Relaxed structures: La2AgIn3

One point defect at a time was put into La2AgIn3: In-on-Ag antisite; La vacancy (site 2 of 2). The perfect cell has 36 atoms. Its lattice was held, and the atoms relaxed.

La2AgIn3 (P3m1), relaxed in r2SCAN:
{"group": "P3m1", "cell": {"a": 4.916, "c": 7.985}, "sites": [["Ag", "1b", "1/3", "2/3", 0.1984], ["In", "1b", "1/3", "2/3", 0.7878], ["In", "1c", "2/3", "1/3", 0.2588], ["In", "1c", "2/3", "1/3", 0.6827], ["La", "1a", 0, 0, 0.0019], ["La", "1a", 0, 0, 0.4702]]}

A neutral In-on-Ag antisite in La2AgIn3 (P3m1), 36-atom cell, relaxed in r2SCAN:
{"group": "P31m", "cell": {"a": 8.516, "c": 15.97}, "sites": [["Ag", "1a", 0, 0, 0.6009], ["Ag", "2b", "1/3", "2/3", 0.0988], ["Ag", "2b", "1/3", "2/3", 0.6007], ["In", "1a", 0, 0, 0.1022], ["In", "1a", 0, 0, 0.3919], ["In", "1a", 0, 0, 0.8909], ["In", "2b", "1/3", "2/3", 0.3925], ["In", "2b", "1/3", "2/3", 0.8902], ["In", "3c", 0, 0.332, 0.3437], ["In", "3c", 0, 0.3326, 0.6294], ["In", "3c", 0, 0.3332, 0.8432], ["In", "3c", 0, 0.3388, 0.1286], ["La", "3c", 0, 0.6594, 0.9965], ["La", "3c", 0, 0.6634, 0.2381], ["La", "3c", 0, 0.6656, 0.7349], ["La", "3c", 0, 0.6668, 0.502]]}

A neutral In-on-Ag antisite in La2AgIn3 (P3m1), 36-atom cell, relaxed in PBEsol:
{"group": "P31m", "cell": {"a": 8.445, "c": 15.526}, "sites": [["Ag", "1a", 0, 0, 0.6004], ["Ag", "2b", "1/3", "2/3", 0.0975], ["Ag", "2b", "1/3", "2/3", 0.5998], ["In", "1a", 0, 0, 0.1046], ["In", "1a", 0, 0, 0.3916], ["In", "1a", 0, 0, 0.8899], ["In", "2b", "1/3", "2/3", 0.393], ["In", "2b", "1/3", "2/3", 0.8907], ["In", "3c", 0, 0.3322, 0.345], ["In", "3c", 0, 0.3329, 0.6283], ["In", "3c", 0, 0.3335, 0.8439], ["In", "3c", 0, 0.3399, 0.1279], ["La", "3c", 0, 0.6614, 0.9964], ["La", "3c", 0, 0.6635, 0.2386], ["La", "3c", 0, 0.6658, 0.7351], ["La", "3c", 0, 0.667, 0.5017]]}

A neutral La vacancy (site 2 of 2) in La2AgIn3 (P3m1), 36-atom cell, relaxed in r2SCAN:
{"group": "P31m", "cell": {"a": 8.516, "c": 15.97}, "sites": [["Ag", "3c", 0, 0.3326, 0.5967], ["Ag", "3c", 0, 0.3403, 0.1036], ["In", "3c", 0, 0.3322, 0.8943], ["In", "3c", 0, 0.3427, 0.3905], ["In", "3c", 0, 0.6665, 0.6264], ["In", "3c", 0, 0.6667, 0.8415], ["In", "3c", 0, 0.6818, 0.1392], ["In", "3c", 0, 0.6866, 0.3353], ["La", "1a", 0, 0, 0.0081], ["La", "1a", 0, 0, 0.493], ["La", "1a", 0, 0, 0.7334], ["La", "2b", "1/3", "2/3", 0.0037], ["La", "2b", "1/3", "2/3", 0.2385], ["La", "2b", "1/3", "2/3", 0.4971], ["La", "2b", "1/3", "2/3", 0.7341]]}

A neutral La vacancy (site 2 of 2) in La2AgIn3 (P3m1), 36-atom cell, relaxed in PBEsol:
{"group": "P31m", "cell": {"a": 8.445, "c": 15.526}, "sites": [["Ag", "3c", 0, 0.3326, 0.5976], ["Ag", "3c", 0, 0.3405, 0.1017], ["In", "3c", 0, 0.3321, 0.8948], ["In", "3c", 0, 0.3435, 0.3904], ["In", "3c", 0, 0.6665, 0.6257], ["In", "3c", 0, 0.6667, 0.8431], ["In", "3c", 0, 0.681, 0.1373], ["In", "3c", 0, 0.6862, 0.3362], ["La", "1a", 0, 0, 0.0086], ["La", "1a", 0, 0, 0.4935], ["La", "1a", 0, 0, 0.734], ["La", "2b", "1/3", "2/3", 0.0041], ["La", "2b", "1/3", "2/3", 0.2374], ["La", "2b", "1/3", "2/3", 0.4976], ["La", "2b", "1/3", "2/3", 0.7347]]}
